Relaxed structures: Mg3Sn on amorphous HfO2

The learned potential PET-MAD made the oxide and the electrode by melting and quenching. DFT then relaxed the atoms toward forces of 0.1 eV/Å.

A periodic stack of oxide and electrode (Hf42Mg38O84Sn12), relaxed in r2SCAN:
176
Lattice="10.5 0 0 0 10.5 0 0 0 26.0318" pbc="T T T"
O 7.074 0.916 0.237
Hf 2.971 1.851 0.248
Hf 2.831 7.485 0.163
O 8.65 3.377 0.451
Hf 6.643 2.81 0.712
O 9.972 5.521 0.765
Hf 5.581 10.176 0.771
O 4.362 6.36 0.881
Hf 6.339 6.382 0.975
O 1.236 8.348 1.04
O 1.984 5.803 1.202
O 6.767 8.471 1.158
O 3.954 8.922 1.228
Hf 0.118 3.615 1.414
O 9.359 8.234 1.409
O 1.959 0.587 1.475
O 4.8 1.719 1.493
Hf 0.095 10.022 1.756
O 2.136 3.1 1.881
Hf 3.579 4.685 1.956
O 5.73 4.455 2.065
Hf 0.3 6.788 2.126
O 10.261 1.826 2.355
O 7.655 6.162 2.412
O 7.157 2.359 2.714
O 5.731 10.212 2.822
O 8.76 10.185 2.825
Hf 7.851 8.297 3.011
O 0.385 4.87 3.155
O 2.414 7.604 3.323
Hf 4.074 8.857 3.288
Hf 2.024 1.491 3.389
O 5.694 7.697 3.635
Hf 5.432 1.595 3.676
Hf 7.174 4.541 3.726
O 0.937 10.157 3.73
O 3.661 2.682 3.793
O 3.597 5.308 3.81
O 9.595 7.361 3.808
Hf 8.762 1.458 3.873
O 3.615 0.201 4.187
O 8.837 3.517 4.322
O 0.919 2.31 4.8
O 5.82 3.545 4.761
O 7.001 0.99 4.962
Hf 0.244 4.138 5.034
O 7.351 6.01 5.032
O 7.695 8.647 5.013
Hf 2.665 6.703 5.107
O 3.869 8.358 5.426
O 9.454 0.497 5.516
Hf 3.97 3.885 5.512
O 2.033 4.791 5.705
O 0.907 7.59 5.679
Hf 0.541 9.592 5.656
Hf 5.911 7.474 5.759
Hf 9.058 7.043 5.865
O 4.522 5.912 6.146
O 4.152 1.863 6.312
Hf 7.765 10.186 6.429
Hf 3.997 10.399 6.401
O 9.847 5.285 6.459
O 5.802 9.512 6.551
O 2.011 10.12 6.815
O 9.5 8.868 6.871
O 7.423 7.293 7.146
Mg 4.525 5.318 8.151
Mg 3.888 2.439 8.351
Mg 10.319 5.028 8.444
Mg 7.058 6.585 8.905
Mg 9.588 8.727 8.899
Mg 2.142 10.214 8.957
Sn 1.04 2.457 9.134
Sn 7.94 0.745 9.329
Sn 7.815 3.954 9.764
Mg 5.14 0.105 10.098
Sn 1.327 7.232 10.122
Mg 4.508 7.324 10.313
Mg 2.501 4.658 10.389
Sn 7.333 8.659 10.751
Mg 5.202 3.519 10.937
Mg 10.389 0.396 10.981
Mg 9.156 6.411 11.037
Mg 2.669 1.79 11.412
Mg 10.372 3.698 11.457
Mg 2.666 9.164 11.856
Mg 7.779 2.336 12.072
Sn 6.618 5.645 12.463
Sn 5.247 1.138 12.929
Mg 5.429 8.591 12.925
Mg 3.795 6.052 13.004
Mg 0.859 6.384 13.096
Mg 7.947 10.125 13.188
Sn 0.353 9.289 13.588
Mg 10.272 1.739 13.739
Sn 2.046 3.728 13.681
Mg 8.564 7.382 13.824
Mg 5.404 3.726 14.227
Mg 8.885 4.439 14.236
Mg 2.563 0.672 14.356
Mg 2.861 8.127 14.96
Mg 7.611 1.707 15.201
Mg 5.862 6.914 15.332
Mg 5.178 10.072 15.484
Mg 3.228 5.269 15.959
Mg 7.881 9.107 16.17
Sn 10.215 0.319 16.339
Mg 0.869 3.043 16.382
Mg 3.977 2.374 16.546
Sn 8.635 6.223 16.595
Mg 6.788 4.016 17.014
Mg 2.534 10.123 17.33
Mg 0.191 8.107 17.868
Sn 2.9 7.272 18.052
Mg 5.498 8.617 18.247
Mg 9.092 2.298 18.301
O 7.318 3.028 18.682
O 2.687 0.587 19.063
O 7.193 8.062 19.237
Hf 1.439 2.16 19.412
Hf 8.508 6.551 19.523
O 2.053 4.059 19.807
O 10.296 7.504 19.836
O 5.434 9.958 19.824
O 10.087 1.758 20.035
O 4.726 2.47 20.33
O 6.929 5.342 20.342
Hf 6.557 3.348 20.445
Hf 1.319 6.011 20.443
O 9.839 5.152 20.513
Hf 3.942 0.492 20.651
Hf 6.907 9.096 20.935
O 8.981 9.686 20.893
O 2.399 1.875 21.279
Hf 3.341 3.712 21.416
O 3.314 5.844 21.364
O 8.135 2.894 21.542
Hf 9.11 1.027 21.742
O 8.138 7.372 21.655
O 5.49 7.881 21.843
O 7.078 0.446 21.883
O 3.198 9.403 21.88
O 1.335 7.422 22.015
O 5.423 4.204 22.146
Hf 10.059 8.447 22.104
O 1.251 4.569 22.211
Hf 6.508 6.124 22.212
Hf 9.59 4.233 22.265
Hf 3.47 7.402 22.637
O 4.726 0.827 22.701
O 0.154 10.359 22.792
O 10.313 2.485 22.925
O 7.883 5.04 23.271
O 3.254 3.494 23.459
O 5.074 6.209 23.718
Hf 3.269 10.394 23.672
Hf 6.489 0.786 23.888
O 8.496 0.983 23.851
O 9.379 8.288 23.956
O 10.196 5.034 24.095
Hf 1.633 4.507 24.21
Hf 4.987 4.247 24.266
Hf 10.444 1.15 24.429
O 3.333 8.565 24.442
O 2.494 6.231 24.46
O 6.128 2.636 24.608
O 1.953 0.945 24.68
O 6.586 9.457 24.759
O 4.385 0.543 25.303
Hf 8.601 5.103 25.281
Hf 8.383 8.835 25.538
O 0.916 3.006 25.614
O 7.793 6.87 25.587
O 6.523 4.75 25.733
O 3.781 3.752 25.937
O 9.854 10.41 25.948

A periodic stack of oxide and electrode (Hf42Mg38O84Sn12), relaxed in r2SCAN:
176
Lattice="10.5 0 0 0 10.5 0 0 0 25.9008" pbc="T T T"
O 5.258 3.504 0.157
O 0.617 9.187 0.284
Hf 0.919 0.667 0.497
O 2.941 7.535 0.504
Hf 4.621 5.669 0.59
O 9.257 0.512 0.659
O 9.257 7.416 0.692
O 7.305 9.247 0.703
Hf 7.749 3.626 0.917
O 6.76 5.399 0.862
Hf 3.586 2.835 1.199
Hf 7.263 7.33 1.311
Hf 0.967 7.444 1.295
O 5.083 0.604 1.464
O 1.598 3.346 1.652
O 5.25 7.394 1.689
Hf 4.026 9.16 1.782
O 2.394 10.353 1.791
O 7.101 2.068 2.146
O 9.354 3.298 2.154
O 4.035 4.682 2.198
O 0.437 1.057 2.473
Hf 8.912 1.124 2.728
O 0.679 6.019 2.779
O 10.462 8.504 2.912
O 4.096 2.358 3.13
O 2.529 8.132 3.076
O 7.784 7.112 3.188
Hf 5.743 1.1 3.401
Hf 0.587 3.979 3.371
O 7.453 10.342 3.501
Hf 1.171 10.04 3.58
O 6.424 4.931 3.728
O 4.592 9.842 3.655
Hf 9.736 7.018 4.134
Hf 4.466 4.182 4.165
O 2.359 4.725 4.264
O 8.638 2.186 4.407
O 9.489 4.969 4.368
O 9.9 0.021 4.593
Hf 2.526 6.757 4.55
O 4.486 6.198 4.782
O 0.77 2.617 4.945
O 6.022 2.79 4.865
Hf 7.798 3.937 4.904
Hf 6.506 6.719 4.861
O 2.391 0.27 5.031
O 0.748 7.19 5.438
O 8.414 7.851 5.442
Hf 7.661 9.678 5.429
O 5.936 0.473 5.587
O 5.91 8.495 5.649
Hf 4.162 9.691 5.681
O 3.863 3.215 5.996
Hf 9.649 1.61 6.11
O 3.04 8.116 6.084
O 7.197 5.448 6.192
Hf 2.217 2.046 6.255
O 8.404 3.11 6.727
Hf 5.406 2.095 6.764
O 8.625 0.073 6.927
O 3.801 0.799 7.069
O 0.693 1.435 7.385
Mg 1.43 7.633 7.356
Mg 7.962 4.681 7.914
Sn 1.286 4.802 8.355
Mg 9.111 9.964 8.842
Mg 3.66 1.013 9.168
Sn 9.405 6.859 9.213
Sn 5.639 3.51 9.316
Sn 6.381 0.331 9.436
Mg 0.737 1.923 9.4
Mg 6.86 8.025 9.883
Sn 1.434 9.542 9.986
Mg 2.966 3.735 10.55
Mg 1.802 6.736 10.538
Mg 8.251 2.247 10.597
Sn 4.751 6.16 10.634
Mg 10.283 4.509 10.898
Mg 7.454 5.219 10.925
Mg 4.311 9.188 10.975
Mg 5.459 2.109 11.779
Mg 2.654 1.072 11.898
Mg 9.512 7.994 11.851
Mg 10.278 0.512 12.149
Sn 6.67 8.619 12.883
Mg 1.847 8.629 13.1
Mg 0.955 3.176 13.211
Sn 5.712 4.997 13.304
Mg 2.879 5.546 13.271
Sn 7.577 0.92 13.374
Mg 8.43 3.859 13.463
Mg 4.549 10.372 13.842
Mg 0.128 6.058 13.928
Mg 3.961 2.835 14.331
Mg 9.695 9.22 14.648
Mg 1.795 0.773 14.745
Mg 7.886 6.733 14.69
Mg 4.96 7.193 15.053
Mg 9.619 1.804 15.386
Mg 6.792 9.775 15.767
Sn 6.755 2.628 15.911
Mg 1.585 4.081 15.905
Sn 3.195 9.106 16.121
Mg 9.197 4.675 16.463
Mg 1.135 7.092 16.809
Mg 4.38 4.519 16.97
Mg 4.569 0.995 17.234
Mg 0.511 10.255 17.179
Sn 6.794 6.072 17.282
Mg 8.699 8.327 17.633
Mg 7.979 0.883 18.003
Mg 5.419 8.445 18.133
O 1.369 6.756 18.922
O 3.823 4.814 18.963
O 1.312 10.482 18.977
Hf 1.887 4.824 19.087
O 4.122 1.404 19.215
O 9.2 8.049 19.58
Hf 0.785 8.575 19.683
O 1.399 2.888 19.852
Hf 5.385 5.614 19.947
O 4.763 7.685 19.899
O 7.725 1.169 19.996
Hf 2.367 1.104 20.207
O 6.169 3.612 20.297
Hf 5.795 1.563 20.567
Hf 8.184 9.681 20.57
O 9.576 4.553 20.695
O 6.078 9.978 20.756
O 2.321 9.344 21.017
O 7.132 5.817 21.058
Hf 9.135 6.601 21.055
O 2.014 4.936 21.251
Hf 4.387 9.068 21.274
O 10.085 9.9 21.307
O 0.39 7.458 21.462
O 4.035 0.762 21.681
Hf 0.588 3.481 21.737
Hf 7.726 3.897 21.706
O 4.654 5.821 21.87
O 7.784 8.047 21.87
O 1.61 1.7 22.149
O 6.627 2.208 22.391
O 9.303 2.725 22.595
Hf 0.771 9.027 22.788
O 8.875 5.677 22.879
Hf 3.021 5.295 22.979
Hf 6.47 6.726 22.976
O 5.059 8.336 22.965
O 3.856 3.305 23.293
O 6.664 4.634 23.346
O 2.28 7.157 23.34
Hf 3.097 1.302 23.532
O 1.21 4.225 23.572
O 2.564 9.802 23.753
O 10.021 8.003 23.996
O 10.398 0.025 24.118
Hf 5.692 3.039 24.056
Hf 9.078 1.573 24.218
O 5.005 1.102 24.294
O 7.795 10.408 24.307
O 4.664 6.299 24.494
Hf 3.598 8.128 24.5
Hf 9.278 6.224 24.73
O 7.442 7.16 24.759
O 0.092 2.282 25.321
O 7.378 2.273 25.264
Hf 9.11 9.238 25.42
O 2.603 1.7 25.561
Hf 1.006 4.079 25.627
O 9.159 4.386 25.557
Hf 6.21 0.199 25.661
O 2.978 4.548 25.718
O 0.659 6.049 25.734
O 4.752 9.305 25.683

A periodic stack of oxide and electrode (Hf42Mg38O84Sn12), relaxed in r2SCAN:
176
Lattice="10.5 0 0 0 10.5 0 0 0 26.9339" pbc="T T T"
Hf 5.973 2.045 0.207
Hf 5.637 6.913 0.186
Hf 8.758 9.416 0.166
Hf 8.358 4.749 0.272
O 2.089 0.515 0.445
O 4.677 0.296 0.779
O 7.063 8.544 0.811
O 7.271 0.572 0.974
O 1.642 5.641 1.033
O 9.945 7.967 0.978
O 2.287 3.137 1.209
O 7.568 3.051 1.345
O 1.906 8.405 1.254
O 4.402 5.433 1.352
O 7.103 5.861 1.404
O 4.644 8.214 1.639
O 10.457 2.442 1.74
O 4.831 2.537 1.879
O 9.457 10.225 1.935
O 9.552 5.007 1.956
Hf 3.064 1.196 2.138
Hf 3.042 6.904 2.14
Hf 6.003 9.845 2.178
Hf 8.629 1.568 2.336
Hf 0.92 4.21 2.433
Hf 0.228 8.742 2.699
Hf 4.655 4.152 3.012
O 1.566 10.35 3.006
O 2.838 4.928 3.324
Hf 7.948 5.838 3.329
O 1.209 7.001 3.266
O 4.25 10.457 3.27
O 7.099 0.863 3.435
O 9.078 7.505 3.561
O 2.301 2.16 3.846
O 5.861 5.554 3.762
O 6.232 9.126 4.141
O 9.698 1.589 4.251
O 8.462 4.204 4.281
O 3.531 7.483 4.279
O 0.777 4.402 4.627
O 10.277 9.447 4.723
Hf 1.036 0.557 4.797
O 4.691 3.235 4.819
Hf 1.746 6.255 5.043
Hf 4.277 9.262 4.952
Hf 7.152 0.193 5.32
O 7.481 6.629 5.378
Hf 2.688 3.323 5.516
Hf 9.436 3.143 5.571
Hf 9.125 7.886 5.55
Hf 5.463 6.184 5.693
O 2.666 10.219 5.782
O 7.562 2.106 6.016
O 3.268 5.28 5.963
O 0.332 7.069 6.091
O 5.384 0.379 6.183
O 0.962 2.158 6.205
O 5.134 8.003 6.442
O 7.965 9.275 6.512
Hf 5.675 2.712 6.694
O 5.941 4.694 6.925
O 3.644 2.429 7.019
Mg 3.468 0.522 7.493
Mg 6.412 8.763 7.818
Sn 9.64 4.527 8.201
Mg 0.779 2.288 8.284
Mg 6.861 4.92 8.731
Sn 6.384 2.062 9.567
Sn 1.864 0.148 9.832
Sn 5.719 7.138 10.18
Mg 0.556 5.494 10.404
Mg 6.716 9.831 10.826
Mg 8.594 3.336 10.91
Mg 9.79 10.2 11.038
Mg 4.192 1.255 11.169
Mg 3.283 8.384 11.177
Mg 5.38 4.296 11.369
Mg 8.161 6.587 11.618
Mg 1.683 2.834 11.702
Mg 0.367 7.764 12.751
Mg 2.548 5.514 12.93
Mg 1.811 0.083 12.953
Mg 5.499 7.091 13.115
Sn 9.897 1.763 13.21
Mg 10.061 4.792 13.182
Mg 8.178 9.831 13.538
Sn 5.102 10.154 13.623
Mg 4.171 2.679 13.823
Mg 7.098 4.61 14.145
Mg 2.971 8.091 14.421
Sn 8.488 7.175 14.591
Mg 1.428 3.176 15.02
Mg 0.234 9.336 15.404
Mg 4.399 5.522 15.484
Mg 0.838 6.229 15.464
Mg 2.993 0.405 15.713
Mg 5.918 8.157 15.852
Mg 9.351 1.717 16.036
Mg 6.079 0.654 16.346
Sn 3.986 2.908 16.845
Sn 7.116 3.243 16.834
Mg 7.741 5.977 17.253
Sn 10.284 4.215 17.378
Mg 2.551 5.223 17.893
Mg 1.341 1.942 18.043
Sn 9.933 10.244 17.97
Mg 10.175 7.423 18.246
Sn 5.13 6.745 18.578
Mg 7.378 8.928 18.587
Mg 3.913 0.186 18.776
Mg 5.912 4.026 19.261
O 2.226 1.144 19.634
Mg 8.81 2.009 19.572
O 0.579 7.789 19.981
O 3.266 9.178 20.152
Hf 1.294 9.678 20.335
O 4.829 0.759 20.546
O 4.463 3.507 20.719
O 7.242 3.467 20.731
O 7.061 8.802 20.682
O 7.759 0.925 20.88
O 9.144 5.631 20.917
Hf 7.393 6.825 21.093
Hf 3.171 1.977 21.238
O 9.93 2.678 21.18
Hf 4.974 9.084 21.185
Hf 4.108 5.444 21.469
O 2.176 5.742 21.512
O 10.182 10.35 21.464
Hf 6.212 1.896 21.697
Hf 0.438 6.715 21.657
O 5.385 7.06 21.722
Hf 8.703 4.021 22.044
O 2.062 0.315 22.052
Hf 8.288 9.865 22.123
O 8.913 7.842 22.27
Hf 0.263 1.475 22.633
O 1.238 8.281 22.598
O 6.292 10.443 22.585
O 1.999 2.775 22.729
O 4.439 1.81 22.943
O 7.405 5.658 23.005
O 4.137 9.082 23.047
O 4.618 4.7 23.2
O 7.165 2.961 23.331
O 10.114 5.753 23.398
O 8.988 0.681 23.55
O 9.789 3.109 23.701
Hf 2.267 9.525 23.725
O 7.328 8.693 24.153
Hf 8.614 7.141 24.336
Hf 6.166 4.713 24.407
Hf 5.654 9.833 24.439
O 1.332 0.847 24.459
Hf 3.159 2.018 24.472
Hf 0.324 4.545 24.861
Hf 8.396 1.999 24.952
O 3.749 0.127 25.078
O 6.626 0.899 25.385
O 1.882 5.738 25.364
O 9.696 8.371 25.485
O 1.991 8.615 25.517
O 1.778 3.202 25.598
O 7.303 6.151 25.653
O 4.863 5.502 25.791
O 4.354 2.891 25.927
O 7.078 3.485 25.893
O 5.063 8.472 25.867
O 9.831 5.838 26.053
O 9.697 3.319 26.174
O 9.5 0.786 26.33
Hf 3.159 4.719 26.641
Hf 0.919 7.246 26.597
Hf 0.706 1.865 26.855
Hf 3.423 9.25 26.872
